Relaxed point defects in Ga2InS3 (C2/c)

Each is one defect in a periodic cell, named by the atoms that it adds and removes. Nearby atoms may have rearranged, and its site needn't be the most stable one. Unless it was free, the lattice is the bulk crystal's, which may come from another functional.

S in place of one Ga atom (Ga23In12S37, charge -2, atomic moments summing to 0.6 μB), loosely relaxed in r2SCAN+rVV10:
72
Lattice="-5.5132 -9.5466 -0.0031 -5.5132 9.5466 -0.0031 0.0184 0 -15.8311" pbc="T T T"
S -9.114 0.833 -14.674
S -1.997 1.025 -14.641
S -5.281 -5.362 -14.4
S -7.231 -2.205 -14.224
S -3.683 -2.128 -14.245
S -5.523 0.957 -14.227
S -3.72 4.155 -14.231
S -7.279 4.315 -14.22
S -5.386 7.288 -14.244
Ga -9.083 -1.037 -13.476
Ga -3.62 1.962 -13.424
Ga -3.662 -4.232 -13.324
Ga -5.481 -1.104 -13.18
In -1.715 -0.875 -13.153
In -7.617 2.011 -13.163
Ga -5.448 5.249 -13.129
In -7.157 -4.51 -13.043
S -5.692 -7.326 -12.282
In -9.163 -1.002 -10.828
In -3.564 2.058 -10.799
In -3.672 -4.26 -10.713
Ga -5.486 -1.08 -10.7
Ga -5.464 5.273 -10.665
Ga -7.382 2.083 -10.553
Ga -7.274 -4.271 -10.46
Ga -1.771 -1.02 -10.534
Ga -5.481 -7.373 -10.121
S -5.573 0.982 -9.588
S -5.532 7.343 -9.563
S -7.234 -2.135 -9.544
S -3.65 -1.996 -9.547
S -7.207 4.186 -9.536
S -3.666 4.291 -9.529
S -1.777 0.982 -9.289
S -9.118 1.097 -9.322
S -5.525 -5.236 -9.238
S -5.437 -0.942 -6.359
S -5.439 5.409 -6.376
S -5.433 -7.322 -6.301
S -7.337 -4.325 -6.322
S -3.802 -4.166 -6.331
S -1.821 -1.151 -6.33
S -9.327 -0.997 -6.324
S -7.34 2.037 -6.322
S -3.812 2.187 -6.333
Ga -3.701 -2.077 -5.335
Ga -9.199 1.085 -5.296
Ga -3.706 4.28 -5.343
Ga -5.519 -5.266 -5.194
In -7.356 -2.078 -5.169
Ga -5.531 1.091 -5.196
In -7.356 4.285 -5.177
Ga -5.532 7.434 -5.207
In -1.863 1.087 -5.147
Ga -5.523 -5.285 -2.723
In -3.7 -2.073 -2.737
In -9.201 1.081 -2.692
Ga -5.54 1.086 -2.72
In -3.699 4.277 -2.75
Ga -5.537 7.423 -2.74
Ga -7.352 -2.094 -2.574
Ga -7.356 4.275 -2.583
Ga -1.853 1.086 -2.545
S -5.624 -7.309 -1.574
S -3.714 -4.325 -1.598
S -7.241 -4.191 -1.594
S -9.244 -1.19 -1.605
S -1.718 -1.021 -1.587
S -5.626 -0.944 -1.559
S -3.737 2.043 -1.596
S -7.235 2.195 -1.577
S -5.621 5.406 -1.572

One interstitial Ga atom (Ga65In32S96, charge +2, atomic moments summing to 0.7 μB), relaxed in r2SCAN+rVV10:
193
Lattice="-11.0263 -12.7288 -0.0062 11.0263 -12.7288 0.0062 11.008 0 15.8374" pbc="T T T"
S -3.799 -14.896 1.544
S 3.693 -14.744 1.55
S 1.716 -11.709 1.543
S -1.81 -11.555 1.546
S -3.792 -8.527 1.548
S 1.717 -24.458 1.585
S 0.083 -21.315 1.58
S 3.704 -21.106 1.563
S 1.714 -18.08 1.551
S 5.605 -18.13 1.581
S -1.819 -17.921 1.559
S 0.083 -14.95 1.567
S 7.22 -14.895 1.551
S -7.382 -14.774 1.626
S -5.439 -11.76 1.573
S 5.593 -11.76 1.569
S 9.212 -11.544 1.564
S 0.078 -8.576 1.57
S 7.221 -8.519 1.556
S 3.707 -8.372 1.558
S 5.574 -5.389 1.594
S -1.788 -5.18 1.578
S 1.733 -5.292 1.656
S 0.113 -2.22 1.701
Ga 1.837 -20.161 2.564
Ga -3.677 -16.981 2.563
Ga 7.344 -16.977 2.573
Ga 1.832 -13.796 2.554
Ga -3.665 -10.611 2.554
Ga 7.334 -10.601 2.563
Ga 1.843 -7.499 2.574
In -1.848 -20.159 2.735
Ga 5.512 -20.171 2.716
Ga -0.003 -16.989 2.706
In 3.663 -16.981 2.729
Ga -5.46 -13.778 2.716
In -1.834 -13.793 2.723
Ga 5.483 -13.801 2.701
Ga -0.002 -10.634 2.703
In 3.662 -10.624 2.732
Ga 11.019 -10.612 2.731
In -1.853 -7.438 2.747
Ga 5.513 -7.44 2.728
Ga 1.857 -1.004 2.708
In 3.67 -23.325 2.758
In 9.083 -13.739 2.771
Ga -0.05 -4.296 2.834
In 3.735 -4.266 2.889
In 1.84 -20.161 5.162
Ga 5.514 -20.171 5.195
In -3.67 -16.982 5.164
Ga -0.003 -16.99 5.184
In 7.348 -16.982 5.173
Ga -5.512 -13.802 5.212
In 1.837 -13.796 5.151
Ga 5.497 -13.798 5.184
In -3.665 -10.614 5.153
Ga -0.002 -10.625 5.182
In 7.34 -10.608 5.163
Ga 11.019 -10.609 5.212
In 1.84 -7.427 5.189
Ga 5.516 -7.439 5.214
Ga 3.668 -16.98 5.327
Ga 11.007 -16.996 5.306
Ga -1.84 -13.793 5.321
In 12.872 -13.777 5.302
Ga 3.662 -10.614 5.331
Ga 9.175 -7.43 5.339
Ga 3.669 -23.328 5.359
Ga 9.179 -13.791 5.387
Ga -1.851 -7.432 5.351
Ga 3.685 -4.253 5.472
S 7.317 -21.114 6.345
S -1.724 -18.075 6.339
S 5.422 -18.127 6.319
S 1.805 -17.922 6.33
S -0.093 -14.945 6.308
S 3.785 -14.893 6.333
S -3.701 -14.741 6.33
S 7.305 -14.74 6.336
S -5.598 -11.756 6.319
S 5.415 -11.76 6.318
S -1.72 -11.711 6.333
S 1.803 -11.559 6.329
S -0.09 -8.582 6.318
S 10.93 -8.569 6.33
S 3.787 -8.529 6.345
S 7.319 -8.381 6.349
S 3.793 -21.245 6.353
S 9.275 -18.085 6.393
S 10.922 -14.936 6.383
S 9.292 -11.7 6.351
S 12.828 -11.521 6.386
S 5.453 -5.409 6.377
S 1.8 -5.211 6.402
S 3.809 -2.149 6.412
S 3.713 -17.091 9.421
S 0.055 -16.889 9.441
S -1.842 -13.884 9.442
S 1.712 -13.741 9.419
S 12.738 -7.427 9.432
S 7.223 -23.291 9.484
S 9.211 -20.262 9.496
S 5.593 -20.069 9.503
S 7.229 -16.929 9.488
S 11.101 -16.874 9.526
S 9.208 -13.892 9.493
S 5.612 -13.679 9.477
S 12.735 -13.746 9.496
S 16.612 -13.696 9.516
S 3.695 -10.707 9.484
S 14.722 -10.722 9.489
S 7.222 -10.555 9.486
S 0.067 -10.508 9.5
S 11.092 -10.52 9.509
S 9.2 -7.528 9.502
S 1.709 -7.377 9.493
S 5.584 -7.331 9.518
S 3.691 -4.348 9.503
S 7.221 -4.202 9.5
Ga 1.833 -18.053 10.344
Ga 1.827 -11.665 10.436
Ga 7.353 -21.211 10.494
Ga 12.854 -18.022 10.513
Ga -0.024 -14.831 10.52
In 3.672 -14.845 10.549
Ga 7.351 -14.84 10.486
Ga 12.856 -11.659 10.493
Ga 7.336 -8.478 10.503
Ga 7.341 -2.109 10.485
Ga 11.016 -21.192 10.644
Ga 5.505 -18.024 10.605
Ga 11.011 -14.827 10.647
Ga 16.527 -11.651 10.64
Ga 5.503 -11.645 10.626
Ga 11.013 -8.478 10.624
Ga 5.492 -5.29 10.645
In 9.176 -18.028 10.678
In 14.683 -14.838 10.683
In -1.862 -11.661 10.654
In 9.164 -11.659 10.675
In 3.653 -8.472 10.675
In 14.685 -8.49 10.658
In 9.175 -5.292 10.655
In 12.883 -5.384 12.934
Ga -0.052 -14.799 12.988
In 7.359 -21.219 13.093
Ga 11.011 -21.178 13.126
Ga 5.552 -18.06 13.101
In 12.854 -18.017 13.111
Ga 3.708 -14.839 13.141
In 7.353 -14.839 13.086
Ga 11.011 -14.827 13.126
In 12.857 -11.662 13.092
In 1.83 -11.567 13.054
Ga 5.495 -11.648 13.109
Ga 16.527 -11.649 13.119
In 7.328 -8.489 13.101
Ga 11.013 -8.477 13.11
Ga 5.482 -5.287 13.125
In 7.335 -2.108 13.085
Ga 9.178 -24.387 13.263
Ga 9.179 -18.026 13.276
Ga 14.684 -14.84 13.28
Ga 9.167 -11.658 13.272
Ga 3.657 -8.464 13.273
Ga 14.687 -8.488 13.262
Ga 9.109 -5.341 13.272
S 10.992 -4.136 14.144
S 5.414 -20.066 14.25
S 3.719 -16.916 14.203
S 1.801 -13.93 14.165
S 5.39 -13.707 14.23
S 10.926 -10.506 14.25
S 10.924 -23.234 14.259
S 12.818 -20.258 14.282
S 9.29 -20.109 14.288
S 7.299 -17.077 14.272
S 10.919 -16.867 14.263
S 14.805 -16.922 14.294
S 12.819 -13.893 14.275
S 9.286 -13.742 14.28
S 16.445 -13.688 14.256
S 7.295 -10.724 14.276
S 18.342 -10.726 14.277
S 3.78 -10.561 14.278
S 14.807 -10.561 14.277
S 12.822 -7.517 14.257
S 9.295 -7.392 14.286
S 5.41 -7.327 14.263
S 7.304 -4.344 14.281
S 9.322 -1.032 14.256
Ga 12.752 -3.198 15.834
